Relaxed structures: Pm-3m ScF3(110) on Fd-3m Si(100)

4 cells of ScF3(110) on 6 of Si(100), with [1-10] along [001]; the film is strained by +1.0% and −4.7% in the plane and +3.4% along its normal. The learned potential PET-MAD placed the film on the substrate, for up to three pairs of terminations. DFT then relaxed up to 6 Å on each side of the interface, with the rest of the substrate held and the rest of the film rigid, and the same atoms of each slab alone.

The interface (84 F, 12 H, 28 Sc and 102 Si atoms), relaxed in r2SCAN+rVV10:
226
Lattice="3.8403 3.8403 0 -11.5209 11.5209 0 0 0 57.6" pbc="T T F"
H -1.918 5.5 6.553
H 1.923 5.5 6.553
H -5.758 9.34 6.553
H -1.918 9.34 6.553
H -9.598 13.18 6.553
H -5.758 13.18 6.553
H -1.926 3.691 7.703
H 1.915 3.691 7.703
H -5.766 7.531 7.703
H -1.926 7.531 7.703
H -9.606 11.371 7.703
H -5.766 11.371 7.703
Si -1.92 2.223 7.927
Si 1.92 2.223 7.927
Si -5.761 6.063 7.927
Si -1.92 6.063 7.927
Si -9.601 9.904 7.927
Si -5.761 9.904 7.927
Si -0.001 1.895 9.218
Si -3.842 5.736 9.218
Si -0.001 5.736 9.218
Si -7.682 9.576 9.218
Si -3.842 9.576 9.218
Si -7.682 13.416 9.218
Si 0 3.818 10.574
Si -3.84 7.658 10.574
Si 0 7.658 10.574
Si -7.68 11.498 10.574
Si -3.84 11.498 10.574
Si -7.68 15.339 10.574
Si -1.92 3.842 11.931
Si 1.92 3.842 11.931
Si -5.761 7.683 11.931
Si -1.92 7.683 11.931
Si -9.601 11.523 11.931
Si -5.761 11.523 11.931
Si -1.92 1.92 13.285
Si 1.92 1.92 13.285
Si -5.76 5.76 13.285
Si -1.92 5.76 13.285
Si -9.601 9.601 13.285
Si -5.76 9.601 13.285
Si 0 1.92 14.643
Si -3.84 5.76 14.643
Si 0 5.76 14.643
Si -7.681 9.601 14.643
Si -3.84 9.601 14.643
Si -7.681 13.441 14.643
Si 0 0 16
Si -3.84 3.84 16
Si 0 3.84 16
Si -7.681 7.681 16
Si -3.84 7.681 16
Si -7.681 11.521 16
Si -1.92 3.84 17.358
Si 1.92 3.84 17.358
Si -5.76 7.681 17.358
Si -1.92 7.681 17.358
Si -9.601 11.521 17.358
Si -5.76 11.521 17.358
Si -1.92 1.92 18.716
Si 1.92 1.92 18.716
Si -5.76 5.76 18.716
Si -1.92 5.76 18.716
Si -9.601 9.601 18.716
Si -5.76 9.601 18.716
Si 0 1.92 20.074
Si -3.84 5.76 20.074
Si 0 5.76 20.074
Si -7.681 9.601 20.074
Si -3.84 9.601 20.074
Si -7.681 13.441 20.074
Si 0 0 21.431
Si -3.84 3.84 21.431
Si 0 3.84 21.431
Si -7.681 7.681 21.431
Si -3.84 7.681 21.431
Si -7.681 11.521 21.431
Si -1.92 3.84 22.789
Si 1.92 3.84 22.789
Si -5.76 7.681 22.789
Si -1.92 7.681 22.789
Si -9.601 11.521 22.789
Si -5.76 11.521 22.789
Si -1.92 1.92 24.147
Si 1.92 1.92 24.147
Si -5.76 5.76 24.147
Si -1.92 5.76 24.147
Si -9.601 9.601 24.147
Si -5.76 9.601 24.147
Si -3.835 9.604 25.446
Si -7.67 13.44 25.449
Si -0.012 5.764 25.459
Si 0.002 1.927 25.561
Si -3.846 5.74 25.574
Si -7.68 9.614 25.557
Si -0.05 3.922 26.876
Si -0.009 7.582 26.913
Si -3.82 7.764 26.853
Si -3.811 11.458 26.851
Si -7.647 11.61 26.879
Si -7.629 15.282 26.853
Si 1.927 3.802 28.141
Si -5.74 7.748 28.22
Si -5.715 11.473 28.239
Si -1.956 3.859 28.333
Si -1.962 7.585 28.272
Si -9.557 11.575 28.278
Si -1.11 1.85 29.328
Si -5.095 5.759 29.328
Si -8.73 9.598 29.323
Si 1.287 1.972 29.516
Si -2.65 5.727 29.638
Si -6.292 9.626 29.669
F 0.131 7.05 30.79
F -2.221 9.779 30.796
F 2.415 5.198 30.947
F -9.383 9.493 30.924
F -8.085 13.279 31.832
Sc 1.819 3.298 31.893
F 0.15 4.409 31.873
Sc -1.08 6.136 31.897
Sc -3.882 9.138 31.985
Sc -6.643 11.896 32.001
F -2.674 7.572 32.082
F -4.84 10.942 32.223
F -2.113 5.021 33.243
F -5.111 8.145 33.182
F -7.738 10.726 33.165
F 0.958 2.217 33.299
F 2.918 4.082 33.403
F -0.279 7 33.592
F -2.946 9.794 33.573
F -6.06 12.818 33.626
Sc -0.03 1.344 34.822
F -1.467 2.762 34.789
Sc -2.941 4.208 34.809
F -4.294 5.771 34.818
Sc -5.777 7.122 34.839
Sc -8.669 9.995 34.844
F -10.022 11.49 34.846
F -7.252 8.542 34.854
F 0.935 2.311 36.301
F 2.855 4.231 36.301
F -1.946 5.192 36.301
F -0.025 7.112 36.301
F -4.826 8.072 36.301
F -2.906 9.992 36.301
F -7.706 10.952 36.301
F -5.786 12.872 36.301
Sc 1.895 3.271 37.776
F 0.455 4.712 37.776
Sc -0.986 6.152 37.776
F -2.426 7.592 37.776
Sc -3.866 9.032 37.776
F -5.306 10.472 37.776
Sc -6.746 11.912 37.776
F -8.186 13.352 37.776
F 0.935 2.311 39.25
F 2.855 4.231 39.25
F -1.946 5.192 39.25
F -0.025 7.112 39.25
F -4.826 8.072 39.25
F -2.906 9.992 39.25
F -7.706 10.952 39.25
F -5.786 12.872 39.25
Sc -0.025 1.351 40.724
F -1.466 2.791 40.724
Sc -2.906 4.231 40.724
F -4.346 5.672 40.724
Sc -5.786 7.112 40.724
F -7.226 8.552 40.724
Sc -8.666 9.992 40.724
F -10.106 11.432 40.724
F 0.935 2.311 42.198
F 2.855 4.231 42.198
F -1.946 5.192 42.198
F -0.025 7.112 42.198
F -4.826 8.072 42.198
F -2.906 9.992 42.198
F -7.706 10.952 42.198
F -5.786 12.872 42.198
Sc 1.895 3.271 43.672
F 0.455 4.712 43.672
Sc -0.986 6.152 43.672
F -2.426 7.592 43.672
Sc -3.866 9.032 43.672
F -5.306 10.472 43.672
Sc -6.746 11.912 43.672
F -8.186 13.352 43.672
F 0.935 2.311 45.147
F 2.855 4.231 45.147
F -1.946 5.192 45.147
F -0.025 7.112 45.147
F -4.826 8.072 45.147
F -2.906 9.992 45.147
F -7.706 10.952 45.147
F -5.786 12.872 45.147
Sc -0.023 1.351 46.617
F -1.457 2.797 46.611
Sc -2.903 4.232 46.617
F -4.337 5.677 46.611
Sc -5.783 7.112 46.617
F -7.217 8.557 46.611
Sc -8.663 9.992 46.617
F -10.098 11.438 46.611
F 2.727 4.102 47.93
F -0.153 6.982 47.93
F -3.033 9.863 47.93
F -5.913 12.743 47.93
F 0.773 2.153 48.244
F -2.107 5.033 48.244
F -4.987 7.913 48.244
F -7.867 10.793 48.244
Sc 1.92 3.294 49.516
Sc -0.96 6.175 49.516
Sc -3.84 9.055 49.516
Sc -6.72 11.935 49.516
F 0.272 4.528 49.606
F -2.608 7.408 49.606
F -5.488 10.289 49.606
F -8.368 13.169 49.606
F 2.699 4.085 50.98
F -0.181 6.965 50.98
F -3.062 9.845 50.98
F -5.942 12.726 50.98

The strained slab of Pm-3m ScF3(110) alone (84 F and 28 Sc atoms), relaxed in r2SCAN+rVV10:
112
Lattice="3.8403 3.8403 0 -11.5209 11.5209 0 0 0 33.6" pbc="T T F"
F 2.752 4.147 6.591
F -0.124 7.025 6.593
F -3.012 9.903 6.588
F -5.886 12.785 6.593
F 0.29 4.56 7.944
F -2.588 7.442 7.943
F -5.471 10.32 7.947
F -8.349 13.202 7.942
Sc 1.934 3.324 8.011
Sc -0.946 6.204 8.011
Sc -3.827 9.084 8.011
Sc -6.707 11.964 8.012
F 0.776 2.165 9.257
F -2.108 5.046 9.256
F -4.986 7.924 9.257
F -7.869 10.805 9.255
F 2.729 4.117 9.616
F -0.153 6.997 9.617
F -3.032 9.878 9.616
F -5.915 12.758 9.618
Sc -0.008 1.381 10.904
F -1.435 2.834 10.909
Sc -2.888 4.261 10.904
F -4.316 5.714 10.91
Sc -5.769 7.141 10.904
F -7.195 8.595 10.908
Sc -8.649 10.021 10.904
F -10.075 11.475 10.91
F 0.952 2.342 12.376
F 2.872 4.262 12.376
F -1.928 5.222 12.376
F -0.008 7.142 12.376
F -4.809 8.103 12.376
F -2.888 10.023 12.376
F -7.689 10.983 12.376
F -5.769 12.903 12.376
Sc 1.912 3.302 13.851
F 0.472 4.742 13.851
Sc -0.968 6.182 13.851
F -2.408 7.623 13.851
Sc -3.848 9.063 13.851
F -5.289 10.503 13.851
Sc -6.729 11.943 13.851
F -8.169 13.383 13.851
F 0.952 2.342 15.325
F 2.872 4.262 15.325
F -1.928 5.222 15.325
F -0.008 7.142 15.325
F -4.809 8.103 15.325
F -2.888 10.023 15.325
F -7.689 10.983 15.325
F -5.769 12.903 15.325
Sc -0.008 1.382 16.799
F -1.448 2.822 16.799
Sc -2.888 4.262 16.799
F -4.328 5.702 16.799
Sc -5.769 7.142 16.799
F -7.209 8.583 16.799
Sc -8.649 10.023 16.799
F -10.089 11.463 16.799
F 0.952 2.342 18.273
F 2.872 4.262 18.273
F -1.928 5.222 18.273
F -0.008 7.142 18.273
F -4.809 8.103 18.273
F -2.888 10.023 18.273
F -7.689 10.983 18.273
F -5.769 12.903 18.273
Sc 1.912 3.302 19.747
F 0.472 4.742 19.747
Sc -0.968 6.182 19.747
F -2.408 7.623 19.747
Sc -3.848 9.063 19.747
F -5.289 10.503 19.747
Sc -6.729 11.943 19.747
F -8.169 13.383 19.747
F 0.952 2.342 21.222
F 2.872 4.262 21.222
F -1.928 5.222 21.222
F -0.008 7.142 21.222
F -4.809 8.103 21.222
F -2.888 10.023 21.222
F -7.689 10.983 21.222
F -5.769 12.903 21.222
Sc -0.005 1.382 22.692
F -1.44 2.828 22.686
Sc -2.886 4.262 22.692
F -4.32 5.708 22.686
Sc -5.766 7.143 22.692
F -7.2 8.588 22.686
Sc -8.646 10.023 22.692
F -10.08 11.468 22.686
F 2.745 4.133 24.005
F -0.136 7.013 24.005
F -3.016 9.893 24.005
F -5.896 12.774 24.005
F 0.791 2.183 24.319
F -2.09 5.064 24.319
F -4.97 7.944 24.319
F -7.85 10.824 24.319
Sc 1.938 3.325 25.591
Sc -0.942 6.205 25.591
Sc -3.823 9.086 25.591
Sc -6.703 11.966 25.591
F 0.29 4.559 25.681
F -2.591 7.439 25.681
F -5.471 10.319 25.681
F -8.351 13.2 25.681
F 2.716 4.116 27.055
F -0.164 6.996 27.055
F -3.044 9.876 27.055
F -5.925 12.756 27.055
